Relaxed structures from a DFT study of Zn on Ga's site in free-standing monolayer GaSe

They can include metastable forms and reference structures, such as a clean host or a free molecule. Learned potentials proposed many of the starting structures, and made any amorphous part.

A slab (Ga71Se72Zn, charge -2, net moment 1 μB), relaxed in r2SCAN+rVV10:
144
Lattice="22.5035 0 0 -11.2517 19.4886 0 0 0 21" pbc="T T F"
Se -0.002 2.147 8.071
Se 3.735 2.152 8.124
Se 7.494 2.16 8.099
Se 11.25 2.161 8.1
Se 15.006 2.16 8.099
Se 18.765 2.155 8.122
Se -1.875 5.401 8.106
Se 1.874 5.4 8.107
Se 5.62 5.404 8.097
Se 9.374 5.409 8.097
Se 13.126 5.409 8.095
Se 16.88 5.405 8.094
Se -3.752 8.656 8.093
Se 0 8.656 8.099
Se 3.749 8.655 8.096
Se 7.5 8.658 8.1
Se 11.25 8.659 8.097
Se 15 8.658 8.098
Se -5.63 11.908 8.093
Se -1.876 11.907 8.097
Se 1.875 11.907 8.098
Se 5.626 11.908 8.096
Se 9.377 11.912 8.098
Se 13.123 11.912 8.096
Se -7.509 15.16 8.111
Se -3.754 15.156 8.101
Se -0.001 15.155 8.1
Se 3.752 15.156 8.103
Se 7.506 15.159 8.115
Se 11.25 15.171 8.125
Se -9.39 18.408 8.069
Se -5.635 18.405 8.111
Se -1.879 18.403 8.096
Se 1.876 18.402 8.097
Se 5.633 18.405 8.111
Se 9.388 18.409 8.073
Ga -1.836 3.222 9.274
Ga 1.835 3.221 9.274
Ga 5.61 3.236 9.263
Ga 9.369 3.241 9.256
Ga 13.131 3.241 9.256
Ga 16.89 3.238 9.262
Ga -3.746 6.486 9.252
Ga -0.001 6.485 9.261
Ga 3.744 6.485 9.255
Ga 7.493 6.488 9.255
Ga 11.25 6.492 9.252
Ga 15.007 6.488 9.254
Ga -5.625 9.743 9.251
Ga -1.876 9.738 9.254
Ga 1.875 9.738 9.256
Ga 5.622 9.742 9.254
Ga 9.375 9.748 9.256
Ga 13.125 9.749 9.255
Ga -3.755 12.99 9.255
Ga -0.001 12.988 9.254
Ga 3.752 12.99 9.258
Ga 7.502 12.995 9.257
Ga 11.25 13.005 9.263
Ga 14.998 12.996 9.255
Ga -5.634 16.24 9.265
Ga -1.879 16.239 9.258
Ga 1.877 16.238 9.259
Ga 5.63 16.241 9.268
Ga -9.379 16.284 9.276
Ga 9.377 16.284 9.278
Ga -7.544 19.461 9.274
Ga -3.76 19.483 9.257
Ga -0.001 19.481 9.255
Ga 3.758 19.482 9.256
Ga 7.541 19.467 9.273
Ga 11.251 19.483 9.381
Ga -1.826 3.218 11.714
Ga 1.822 3.217 11.713
Ga 5.605 3.233 11.694
Ga 9.37 3.239 11.69
Ga 13.13 3.24 11.689
Ga 16.896 3.234 11.693
Ga -3.747 6.489 11.684
Ga -0.002 6.487 11.695
Ga 3.744 6.489 11.686
Ga 7.493 6.49 11.69
Ga 11.251 6.492 11.685
Ga 15.008 6.489 11.688
Ga -5.626 9.741 11.685
Ga -1.875 9.738 11.688
Ga 1.872 9.738 11.69
Ga 5.623 9.741 11.688
Ga 9.373 9.747 11.689
Ga 13.127 9.747 11.688
Ga -7.502 12.993 11.687
Ga -3.754 12.991 11.69
Ga -0.002 12.988 11.687
Ga 3.751 12.99 11.693
Ga 7.499 12.993 11.689
Ga 11.25 13.01 11.696
Ga -5.631 16.239 11.699
Ga -1.88 16.237 11.692
Ga 1.877 16.237 11.693
Ga 5.627 16.238 11.7
Ga -9.376 16.296 11.716
Ga 9.374 16.295 11.716
Ga -7.554 19.454 11.715
Ga -3.756 19.481 11.688
Ga -0.001 19.483 11.69
Ga 3.754 19.481 11.688
Ga 7.55 19.455 11.712
Zn 11.251 19.484 11.776
Se 3.738 2.156 12.844
Se 7.497 2.16 12.847
Se 11.251 2.162 12.847
Se 15.004 2.161 12.845
Se 18.762 2.158 12.845
Se -1.885 5.418 12.844
Se 1.881 5.417 12.844
Se 5.621 5.408 12.847
Se 9.375 5.41 12.844
Se 13.126 5.41 12.844
Se 16.88 5.408 12.847
Se -3.754 8.659 12.843
Se -0.002 8.661 12.848
Se 3.751 8.658 12.845
Se 7.499 8.658 12.846
Se 11.251 8.657 12.842
Se 15.002 8.658 12.843
Se -5.627 11.902 12.845
Se -1.877 11.905 12.845
Se 1.873 11.905 12.847
Se 5.624 11.901 12.849
Se 9.376 11.908 12.849
Se 13.126 11.908 12.848
Se -7.5 15.143 12.845
Se 7.497 15.142 12.846
Se -0.002 15.152 12.847
Se 11.251 15.166 12.846
Se -5.618 18.405 12.846
Se -1.874 18.403 12.849
Se 1.872 18.403 12.848
Se 5.615 18.406 12.846
Se -0.002 2.196 12.926
Se -3.749 15.152 12.852
Se 3.746 15.152 12.854
Se -9.349 18.385 12.931
Se 9.346 18.386 12.928

A slab (Ga71Se72Zn, charge -2, net moment 1 μB), relaxed in r2SCAN+rVV10:
144
Lattice="22.5035 0 0 -11.2517 19.4886 0 0 0 21" pbc="T T F"
Se -0.002 2.154 8.073
Se 3.733 2.161 8.125
Se 7.492 2.167 8.091
Se 11.251 2.168 8.091
Se 15.009 2.167 8.092
Se 18.768 2.16 8.125
Se -1.874 5.407 8.112
Se 1.873 5.407 8.108
Se 5.619 5.412 8.095
Se 9.373 5.416 8.088
Se 13.127 5.415 8.09
Se 16.883 5.411 8.093
Se -3.75 8.661 8.088
Se 0 8.66 8.097
Se 3.747 8.66 8.091
Se 7.499 8.664 8.09
Se 11.25 8.664 8.086
Se 15.002 8.663 8.09
Se -5.629 11.914 8.087
Se -1.876 11.912 8.089
Se 1.875 11.912 8.092
Se 5.626 11.915 8.087
Se 9.377 11.919 8.089
Se 13.124 11.919 8.085
Se -7.511 15.167 8.1
Se -3.754 15.162 8.09
Se -0.001 15.16 8.089
Se 3.753 15.162 8.092
Se 7.507 15.167 8.102
Se 11.25 15.179 8.118
Se -9.39 18.418 8.07
Se -5.637 18.414 8.103
Se -1.879 18.409 8.088
Se 1.878 18.41 8.087
Se 5.635 18.413 8.106
Se 9.388 18.418 8.069
Ga 7.491 0.001 9.249
Ga 11.251 0 9.245
Ga 9.368 3.247 9.247
Ga 13.132 3.246 9.248
Ga 7.494 6.496 9.248
Ga 11.25 6.499 9.243
Ga 15.009 6.495 9.248
Ga -5.624 9.748 9.245
Ga -1.876 9.744 9.25
Ga 5.621 9.749 9.245
Ga 9.375 9.754 9.245
Ga 13.125 9.755 9.243
Ga -7.506 13.004 9.246
Ga -3.754 12.997 9.246
Ga -0.001 12.995 9.246
Ga 3.752 12.997 9.248
Ga 7.502 13.003 9.247
Ga -1.88 16.244 9.247
Ga 1.877 16.245 9.247
Ga 15.009 0.001 9.251
Ga -1.836 3.228 9.278
Ga 1.833 3.229 9.276
Ga 5.611 3.243 9.26
Ga 16.891 3.243 9.261
Ga -3.747 6.494 9.253
Ga 0.001 6.491 9.264
Ga 3.742 6.494 9.255
Ga 1.874 9.744 9.252
Ga 11.251 13.012 9.253
Ga -5.634 16.247 9.253
Ga 5.631 16.246 9.258
Ga -9.377 16.29 9.27
Ga 9.375 16.291 9.269
Ga -7.542 19.469 9.274
Ga 7.541 19.469 9.275
Ga -0.001 0.004 9.381
Ga 7.495 0 11.68
Ga 11.251 0.001 11.679
Ga 15.006 0 11.682
Ga -1.824 3.224 11.718
Ga 1.823 3.224 11.715
Ga 5.606 3.24 11.692
Ga 9.37 3.245 11.682
Ga 13.131 3.245 11.683
Ga 16.895 3.24 11.693
Ga -3.748 6.498 11.685
Ga 0 6.495 11.698
Ga 3.744 6.498 11.687
Ga 7.494 6.498 11.682
Ga 11.25 6.499 11.676
Ga 15.008 6.497 11.682
Ga -5.626 9.747 11.679
Ga -1.876 9.744 11.685
Ga 1.873 9.745 11.687
Ga 5.624 9.747 11.68
Ga 9.374 9.753 11.679
Ga 13.127 9.753 11.678
Ga -7.503 13.001 11.677
Ga -3.753 12.998 11.681
Ga -0.002 12.996 11.68
Ga 3.751 12.998 11.683
Ga 7.5 13.001 11.679
Ga 11.251 13.017 11.685
Ga -5.632 16.245 11.688
Ga -1.88 16.243 11.682
Ga 1.877 16.243 11.682
Ga 5.63 16.246 11.692
Ga -9.375 16.302 11.71
Ga 9.374 16.302 11.709
Ga -7.552 19.461 11.714
Ga 7.55 19.46 11.714
Zn -0.002 0.005 11.773
Se 3.742 2.163 12.843
Se 7.498 2.166 12.843
Se 11.251 2.167 12.838
Se 15.002 2.166 12.844
Se 18.761 2.162 12.844
Se -1.885 5.426 12.844
Se 1.883 5.424 12.846
Se 5.624 5.416 12.843
Se 9.376 5.416 12.835
Se 13.125 5.416 12.834
Se 16.878 5.416 12.844
Se -3.756 8.668 12.843
Se -0.001 8.67 12.848
Se 3.753 8.669 12.842
Se 7.501 8.665 12.838
Se 11.251 8.664 12.834
Se 15.001 8.665 12.837
Se -5.627 11.91 12.835
Se -1.876 11.915 12.838
Se 1.873 11.915 12.839
Se 5.625 11.91 12.838
Se 9.376 11.915 12.837
Se 13.126 11.915 12.837
Se -7.499 15.149 12.838
Se 7.498 15.149 12.839
Se -3.749 15.159 12.842
Se -0.002 15.161 12.837
Se 3.746 15.159 12.844
Se 11.251 15.171 12.837
Se -5.616 18.41 12.839
Se -1.874 18.41 12.838
Se 1.871 18.41 12.839
Se 5.613 18.411 12.841
Se -0.001 2.202 12.931
Se -9.349 18.392 12.925
Se 9.347 18.391 12.927

A slab (Ga71Se72Zn, charge -2, net moment 1 μB), relaxed in r2SCAN+rVV10:
144
Lattice="22.5035 0 0 -11.2517 19.4886 0 0 0 21" pbc="T T F"
Se -0.001 2.15 8.067
Se 3.735 2.157 8.12
Se 7.493 2.164 8.09
Se 11.252 2.165 8.092
Se 15.01 2.163 8.093
Se 18.769 2.156 8.124
Se -1.875 5.401 8.105
Se 1.874 5.403 8.109
Se 5.621 5.407 8.09
Se 9.376 5.413 8.087
Se 13.129 5.412 8.089
Se 16.883 5.407 8.09
Se -3.749 8.657 8.087
Se 0.001 8.658 8.089
Se 3.75 8.659 8.085
Se 7.501 8.662 8.091
Se 11.251 8.663 8.088
Se 15.002 8.661 8.09
Se -5.628 11.912 8.088
Se -1.876 11.91 8.088
Se 1.877 11.909 8.09
Se 5.63 11.913 8.087
Se 9.379 11.918 8.091
Se 13.124 11.917 8.089
Se -7.51 15.164 8.103
Se -3.753 15.16 8.089
Se 0.001 15.159 8.09
Se 3.755 15.161 8.093
Se 7.509 15.165 8.105
Se 11.252 15.176 8.122
Se -9.39 18.414 8.07
Se -5.636 18.41 8.107
Se -1.878 18.407 8.086
Se 1.88 18.408 8.089
Se 5.636 18.409 8.106
Se 9.39 18.414 8.075
Ga 7.494 -0.002 9.249
Ga 9.369 3.245 9.246
Ga 13.134 3.244 9.249
Ga 7.495 6.492 9.246
Ga 11.252 6.496 9.243
Ga 15.009 6.492 9.247
Ga -5.623 9.745 9.245
Ga -1.874 9.741 9.245
Ga 1.875 9.74 9.248
Ga 5.622 9.746 9.244
Ga 9.377 9.752 9.247
Ga 13.127 9.753 9.245
Ga -7.504 13.001 9.248
Ga -3.753 12.995 9.245
Ga 0 12.992 9.244
Ga 3.754 12.995 9.247
Ga -1.879 16.242 9.248
Ga 1.879 16.243 9.248
Ga 0 19.485 9.245
Ga -1.834 3.223 9.276
Ga 1.834 3.223 9.271
Ga 5.61 3.239 9.258
Ga 16.892 3.24 9.259
Ga -3.745 6.489 9.25
Ga -0.002 6.49 9.258
Ga 3.747 6.492 9.25
Ga 7.504 13.001 9.25
Ga 11.252 13.009 9.258
Ga -5.633 16.243 9.256
Ga 5.633 16.244 9.261
Ga -9.377 16.288 9.274
Ga 9.377 16.286 9.274
Ga -7.544 19.466 9.273
Ga 3.76 19.486 9.252
Ga 7.541 19.466 9.275
Ga 0.002 0.004 9.382
Ga -1.821 3.219 11.717
Ga 1.823 3.217 11.712
Ga 5.607 3.237 11.69
Ga 9.37 3.242 11.68
Ga 13.133 3.243 11.683
Ga 16.897 3.237 11.691
Ga -3.746 6.493 11.682
Ga -0.002 6.493 11.692
Ga 3.747 6.495 11.682
Ga 7.494 6.494 11.68
Ga 11.252 6.496 11.676
Ga 15.008 6.494 11.681
Ga -5.624 9.745 11.679
Ga -1.873 9.74 11.681
Ga 1.874 9.74 11.684
Ga 5.623 9.743 11.678
Ga 9.375 9.752 11.681
Ga 13.129 9.751 11.68
Ga -7.501 12.998 11.68
Ga -3.752 12.996 11.68
Ga 0 12.992 11.678
Ga 3.752 12.995 11.682
Ga 7.501 12.998 11.682
Ga 11.252 13.014 11.69
Ga -5.629 16.239 11.691
Ga -1.879 16.241 11.683
Ga 1.879 16.24 11.683
Ga 5.631 16.243 11.696
Ga -9.373 16.3 11.714
Ga 9.374 16.297 11.715
Ga -7.551 19.458 11.714
Ga -3.752 19.486 11.681
Ga -0.001 19.486 11.679
Ga 3.756 19.485 11.684
Ga 7.549 19.458 11.715
Zn 0 -0.002 11.778
Se 3.742 2.161 12.843
Se 7.499 2.164 12.842
Se 11.251 2.164 12.837
Se 15.004 2.164 12.843
Se 18.763 2.161 12.844
Se -1.883 5.422 12.842
Se 1.883 5.422 12.836
Se 5.624 5.413 12.842
Se 9.377 5.414 12.834
Se 13.126 5.414 12.836
Se 16.879 5.414 12.842
Se -3.752 8.664 12.838
Se 0 8.667 12.846
Se 3.753 8.664 12.841
Se 7.501 8.661 12.836
Se 11.252 8.661 12.835
Se 15.003 8.662 12.837
Se -5.625 11.907 12.837
Se -1.875 11.91 12.835
Se 1.874 11.91 12.836
Se 5.625 11.905 12.838
Se 9.377 11.912 12.842
Se 13.128 11.911 12.841
Se -7.497 15.145 12.842
Se 7.498 15.145 12.845
Se -3.746 15.155 12.845
Se -0.001 15.156 12.836
Se 3.746 15.154 12.845
Se 11.253 15.168 12.843
Se -5.614 18.407 12.837
Se -1.872 18.406 12.841
Se 1.871 18.406 12.839
Se 5.614 18.408 12.846
Se 0.001 2.199 12.933
Se -9.346 18.389 12.93
Se 9.347 18.388 12.927

A slab (Ga71Se72Zn, charge +1), relaxed in HSE06:
144
Lattice="22.6561 0 0 -11.328 19.6207 0 0 0 21" pbc="T T F"
Se 3.798 2.192 8.089
Se 7.561 2.184 8.079
Se 11.329 2.181 8.075
Se 15.096 2.184 8.079
Se 18.859 2.192 8.089
Se 0.001 2.313 8.081
Se -1.894 5.452 8.099
Se 1.895 5.452 8.099
Se 5.672 5.455 8.078
Se 9.444 5.452 8.074
Se 13.213 5.452 8.074
Se 16.985 5.455 8.078
Se -3.777 8.724 8.071
Se 0.001 8.716 8.079
Se 3.778 8.724 8.071
Se 7.554 8.719 8.074
Se 11.329 8.717 8.074
Se 15.103 8.72 8.074
Se -5.661 11.988 8.072
Se -1.888 11.99 8.076
Se 1.888 11.99 8.076
Se 5.662 11.988 8.071
Se 9.44 11.981 8.079
Se 13.218 11.981 8.079
Se 11.329 15.236 8.089
Se -7.553 15.254 8.099
Se -3.779 15.263 8.081
Se 0 15.261 8.076
Se 3.78 15.263 8.08
Se 7.554 15.254 8.098
Se -9.323 18.464 8.079
Se -5.658 18.535 8.099
Se -1.884 18.529 8.072
Se 1.885 18.53 8.072
Se 5.659 18.535 8.099
Se 9.323 18.464 8.079
Ga 0 -0.001 8.379
Ga 7.581 0.008 9.239
Ga 11.329 0.003 9.231
Ga 15.077 0.008 9.239
Ga 5.704 3.292 9.246
Ga 9.451 3.278 9.234
Ga 13.206 3.278 9.234
Ga 16.953 3.293 9.246
Ga 7.565 6.545 9.233
Ga 11.329 6.54 9.232
Ga 15.092 6.545 9.233
Ga 3.798 6.56 9.237
Ga 18.859 6.56 9.237
Ga -1.889 9.812 9.231
Ga 1.891 9.812 9.231
Ga 5.667 9.809 9.229
Ga 9.442 9.797 9.233
Ga 13.215 9.797 9.234
Ga 16.99 9.809 9.229
Ga 11.329 13.035 9.246
Ga -3.774 13.077 9.232
Ga 0.001 13.08 9.231
Ga 3.776 13.077 9.231
Ga 7.546 13.052 9.238
Ga 15.112 13.052 9.239
Ga -1.884 16.351 9.233
Ga 1.885 16.351 9.233
Ga 3.859 0.058 9.291
Ga 18.798 0.058 9.291
Ga 1.98 3.311 9.291
Ga 20.677 3.311 9.292
Ga 0.001 6.552 9.251
Ga -5.653 16.344 9.252
Ga 5.654 16.344 9.251
Ga 9.45 16.251 9.29
Ga 13.207 16.251 9.29
Ga 3.814 0.015 11.745
Ga 7.581 0.005 11.694
Ga 11.328 0.002 11.688
Ga 15.076 0.005 11.694
Ga 18.843 0.015 11.745
Ga 1.92 3.296 11.745
Ga 5.689 3.284 11.705
Ga 9.449 3.278 11.691
Ga 13.208 3.278 11.691
Ga 16.968 3.284 11.705
Ga 20.737 3.295 11.746
Ga 7.563 6.544 11.69
Ga 11.328 6.54 11.689
Ga 15.094 6.544 11.69
Ga 0 6.556 11.704
Ga 3.795 6.563 11.693
Ga 18.862 6.563 11.692
Ga -5.666 9.809 11.687
Ga -1.89 9.815 11.689
Ga 1.891 9.815 11.688
Ga 5.666 9.809 11.686
Ga 9.442 9.799 11.69
Ga 13.214 9.799 11.691
Ga -3.773 13.076 11.69
Ga 0 13.08 11.686
Ga 3.774 13.076 11.688
Ga 7.542 13.054 11.693
Ga 11.328 13.053 11.705
Ga 15.115 13.054 11.694
Ga -5.65 16.343 11.706
Ga 5.651 16.343 11.705
Ga 9.434 16.311 11.744
Ga 13.222 16.311 11.744
Ga -1.883 16.35 11.69
Ga 1.883 16.35 11.69
Zn 0 0 12.63
Se 11.329 2.18 12.844
Se 15.092 2.183 12.85
Se 5.673 5.46 12.849
Se 9.444 5.453 12.847
Se 13.213 5.453 12.847
Se 16.984 5.46 12.849
Se -3.78 8.731 12.847
Se 0 8.731 12.848
Se 3.781 8.732 12.847
Se 7.552 8.721 12.843
Se 11.328 8.716 12.847
Se 15.105 8.72 12.844
Se -5.656 11.981 12.848
Se -1.886 11.991 12.842
Se 1.887 11.991 12.842
Se 5.657 11.981 12.847
Se 9.436 11.978 12.849
Se 13.221 11.978 12.85
Se -3.766 15.255 12.849
Se 0.001 15.258 12.843
Se 3.767 15.255 12.848
Se -1.876 18.529 12.849
Se 1.877 18.529 12.848
Se 3.799 2.193 12.878
Se 7.565 2.183 12.85
Se 18.858 2.193 12.877
Se 0.001 2.347 12.929
Se -1.907 5.485 12.851
Se 1.907 5.484 12.851
Se -7.532 15.228 12.851
Se 7.533 15.228 12.851
Se 11.328 15.235 12.876
Se -9.295 18.448 12.929
Se 9.296 18.447 12.928
Se -5.625 18.53 12.852
Se 5.625 18.53 12.852

A slab (Ga71Se72Zn, charge +1), relaxed in HSE06:
144
Lattice="22.6561 0 0 -11.328 19.6207 0 0 0 21" pbc="T T F"
Se 3.796 2.192 8.088
Se 7.559 2.184 8.081
Se 11.328 2.181 8.072
Se 15.097 2.184 8.078
Se 18.861 2.192 8.086
Se 0.001 2.315 8.092
Se -1.894 5.452 8.103
Se 1.894 5.453 8.104
Se 5.671 5.455 8.082
Se 9.442 5.452 8.072
Se 13.214 5.452 8.071
Se 16.986 5.455 8.079
Se -3.776 8.724 8.073
Se 0 8.715 8.085
Se 3.777 8.723 8.074
Se 7.553 8.719 8.073
Se 11.328 8.718 8.071
Se 15.104 8.72 8.073
Se -5.661 11.988 8.072
Se -1.888 11.99 8.077
Se 1.888 11.989 8.077
Se 5.661 11.987 8.072
Se 9.44 11.982 8.078
Se 13.217 11.982 8.079
Se 11.328 15.238 8.085
Se -7.553 15.254 8.101
Se -3.781 15.263 8.083
Se 0 15.26 8.076
Se 3.78 15.263 8.08
Se 7.553 15.253 8.099
Se -9.322 18.464 8.09
Se -5.659 18.535 8.101
Se -1.885 18.53 8.072
Se 1.884 18.53 8.07
Se 5.659 18.535 8.099
Se 9.323 18.464 8.087
Ga 0 -0.001 8.385
Ga 7.58 0.008 9.24
Ga 11.328 0.003 9.229
Ga 15.076 0.008 9.238
Ga 5.701 3.292 9.249
Ga 9.451 3.278 9.232
Ga 13.205 3.278 9.231
Ga 16.955 3.292 9.246
Ga 7.564 6.546 9.233
Ga 11.328 6.54 9.229
Ga 15.092 6.546 9.232
Ga 3.797 6.56 9.242
Ga 18.859 6.56 9.241
Ga -1.89 9.813 9.235
Ga 1.89 9.813 9.235
Ga 5.667 9.809 9.23
Ga 9.442 9.797 9.232
Ga 13.215 9.797 9.231
Ga 16.989 9.809 9.23
Ga 11.328 13.038 9.245
Ga -3.775 13.077 9.233
Ga 0 13.08 9.231
Ga 3.775 13.077 9.232
Ga 7.545 13.052 9.238
Ga 15.111 13.052 9.239
Ga -1.885 16.351 9.233
Ga 1.885 16.351 9.231
Ga 3.863 0.062 9.296
Ga 18.794 0.062 9.293
Ga 1.985 3.314 9.298
Ga 20.672 3.313 9.296
Ga 0 6.552 9.257
Ga 9.45 16.246 9.293
Ga 13.206 16.246 9.294
Ga -5.654 16.345 9.254
Ga 5.654 16.345 9.252
Ga 3.818 0.018 11.75
Ga 7.581 0.004 11.696
Ga 11.329 0.003 11.686
Ga 15.076 0.004 11.693
Ga 18.84 0.017 11.747
Ga 5.688 3.284 11.709
Ga 9.449 3.278 11.689
Ga 13.207 3.278 11.688
Ga 16.969 3.283 11.706
Ga 7.563 6.544 11.69
Ga 11.328 6.54 11.686
Ga 15.093 6.544 11.689
Ga 0 6.556 11.711
Ga 3.795 6.563 11.698
Ga 18.862 6.563 11.697
Ga -1.89 9.815 11.692
Ga 1.891 9.815 11.692
Ga 5.667 9.809 11.688
Ga 9.442 9.799 11.689
Ga 13.214 9.799 11.688
Ga 16.99 9.809 11.687
Ga -3.773 13.076 11.691
Ga 0 13.081 11.687
Ga 3.774 13.076 11.69
Ga 7.542 13.054 11.694
Ga 11.328 13.054 11.705
Ga 15.115 13.054 11.695
Ga -5.65 16.343 11.708
Ga 5.651 16.343 11.705
Ga 9.435 16.307 11.747
Ga 13.222 16.307 11.748
Ga -1.883 16.351 11.69
Ga 1.883 16.351 11.689
Ga 1.924 3.297 11.752
Ga 20.733 3.297 11.75
Zn 0.001 0 12.625
Se 11.329 2.18 12.843
Se 15.09 2.183 12.848
Se 9.445 5.453 12.846
Se 13.212 5.452 12.844
Se 16.982 5.46 12.849
Se -3.781 8.732 12.85
Se 7.553 8.721 12.844
Se 11.328 8.716 12.845
Se 15.104 8.72 12.843
Se -5.656 11.981 12.849
Se -1.886 11.992 12.844
Se 1.887 11.992 12.844
Se 5.657 11.981 12.848
Se 9.436 11.977 12.848
Se 13.22 11.977 12.849
Se -3.765 15.255 12.849
Se 0.001 15.259 12.842
Se 3.767 15.255 12.848
Se -1.874 18.529 12.848
Se 1.876 18.529 12.847
Se 3.801 2.194 12.887
Se 7.567 2.183 12.851
Se 18.856 2.193 12.884
Se 0 2.346 12.93
Se -1.907 5.485 12.858
Se 1.908 5.486 12.858
Se 5.675 5.461 12.852
Se 0 8.732 12.851
Se 3.781 8.733 12.851
Se -7.531 15.226 12.855
Se 7.531 15.227 12.854
Se 11.328 15.233 12.884
Se -9.295 18.447 12.928
Se 9.296 18.448 12.926
Se -5.623 18.53 12.856
Se 5.624 18.53 12.854

A slab (Ga71Se72Zn, net moment 1 μB), relaxed in HSE06:
144
Lattice="22.6561 0 0 -11.328 19.6207 0 0 0 21" pbc="T T F"
Se 3.779 2.181 8.12
Se 7.552 2.18 8.111
Se 11.328 2.181 8.104
Se 15.104 2.181 8.111
Se 18.877 2.182 8.119
Se -1.889 5.455 8.111
Se 1.889 5.455 8.111
Se 5.665 5.45 8.111
Se 9.44 5.45 8.105
Se 13.216 5.45 8.105
Se 16.992 5.45 8.111
Se -3.776 8.722 8.104
Se 0 8.718 8.113
Se 3.777 8.722 8.104
Se 7.553 8.72 8.104
Se 11.328 8.72 8.105
Se 15.103 8.72 8.104
Se -5.663 11.989 8.105
Se -1.888 11.991 8.105
Se 1.888 11.991 8.105
Se 5.663 11.989 8.105
Se 9.44 11.99 8.112
Se 13.216 11.99 8.112
Se -7.548 15.258 8.111
Se -3.778 15.262 8.113
Se 0 15.26 8.105
Se 3.778 15.262 8.113
Se 7.549 15.258 8.111
Se 11.328 15.258 8.12
Se -5.66 18.529 8.111
Se -1.886 18.53 8.105
Se 1.887 18.53 8.105
Se 5.66 18.529 8.111
Se 0 2.198 8.202
Se -9.424 18.521 8.203
Se 9.424 18.521 8.202
Ga 0 0 9.271
Ga 3.821 0.018 9.302
Ga 7.559 0 9.264
Ga 11.328 0.001 9.258
Ga 15.097 0 9.263
Ga 18.835 0.018 9.301
Ga 1.926 3.3 9.301
Ga 5.67 3.273 9.27
Ga 9.442 3.272 9.26
Ga 13.214 3.272 9.26
Ga 16.986 3.273 9.27
Ga 20.73 3.3 9.301
Ga -3.779 6.546 9.263
Ga 0 6.541 9.272
Ga 3.779 6.546 9.263
Ga 7.555 6.541 9.26
Ga 11.328 6.54 9.258
Ga 15.102 6.541 9.26
Ga -5.665 9.81 9.258
Ga -1.889 9.812 9.26
Ga 1.89 9.812 9.26
Ga 5.665 9.81 9.258
Ga 9.44 9.808 9.26
Ga 13.216 9.808 9.26
Ga -7.548 13.075 9.264
Ga -3.776 13.079 9.261
Ga 0 13.081 9.259
Ga 3.776 13.079 9.261
Ga 7.548 13.075 9.264
Ga 11.328 13.074 9.27
Ga 9.434 16.303 9.302
Ga 13.223 16.303 9.302
Ga -5.663 16.35 9.273
Ga -1.886 16.351 9.261
Ga 1.886 16.351 9.26
Ga 5.664 16.35 9.272
Ga 11.328 0.001 11.714
Ga 5.665 3.271 11.727
Ga 9.442 3.272 11.716
Ga 13.214 3.272 11.716
Ga 16.992 3.271 11.727
Ga 0 6.544 11.73
Ga 7.554 6.541 11.716
Ga 11.328 6.54 11.715
Ga 15.102 6.541 11.716
Ga -3.779 6.551 11.72
Ga 3.779 6.551 11.72
Ga -5.665 9.81 11.714
Ga -1.89 9.813 11.716
Ga 1.89 9.813 11.716
Ga 5.665 9.81 11.714
Ga 9.44 9.808 11.716
Ga 13.216 9.808 11.716
Ga -7.544 13.072 11.721
Ga -3.774 13.078 11.717
Ga 0 13.081 11.715
Ga 3.774 13.078 11.717
Ga 7.544 13.072 11.721
Ga 11.328 13.08 11.728
Ga -5.66 16.349 11.731
Ga 5.661 16.349 11.731
Ga -1.884 16.351 11.717
Ga 1.885 16.351 11.717
Ga -3.765 19.618 11.721
Ga 3.765 19.618 11.72
Ga 3.807 0 11.752
Ga 18.85 -0.001 11.751
Ga -1.903 3.297 11.751
Ga 1.903 3.297 11.751
Ga -9.424 16.324 11.752
Ga 9.424 16.325 11.752
Zn 0.001 -0.001 11.956
Se 3.786 2.186 12.895
Se 7.559 2.18 12.871
Se 11.328 2.18 12.868
Se 15.098 2.18 12.87
Se 18.87 2.186 12.895
Se 0 2.255 12.86
Se -1.9 5.481 12.89
Se 1.9 5.481 12.89
Se 5.667 5.456 12.87
Se 9.442 5.451 12.869
Se 13.215 5.451 12.869
Se 16.989 5.456 12.87
Se -3.779 8.729 12.871
Se 0 8.729 12.87
Se 3.78 8.729 12.871
Se 7.552 8.72 12.868
Se 11.328 8.719 12.869
Se 15.104 8.72 12.868
Se -5.658 11.983 12.871
Se -1.886 11.991 12.87
Se 1.886 11.991 12.87
Se 5.659 11.983 12.871
Se 9.437 11.985 12.871
Se 13.219 11.985 12.871
Se -7.531 15.235 12.891
Se 7.531 15.235 12.89
Se 11.328 15.249 12.896
Se -3.768 15.256 12.87
Se 0 15.259 12.87
Se 3.768 15.256 12.87
Se -9.375 18.493 12.861
Se -5.631 18.526 12.89
Se -1.879 18.53 12.871
Se 1.879 18.53 12.871
Se 5.631 18.526 12.89
Se 9.375 18.494 12.86
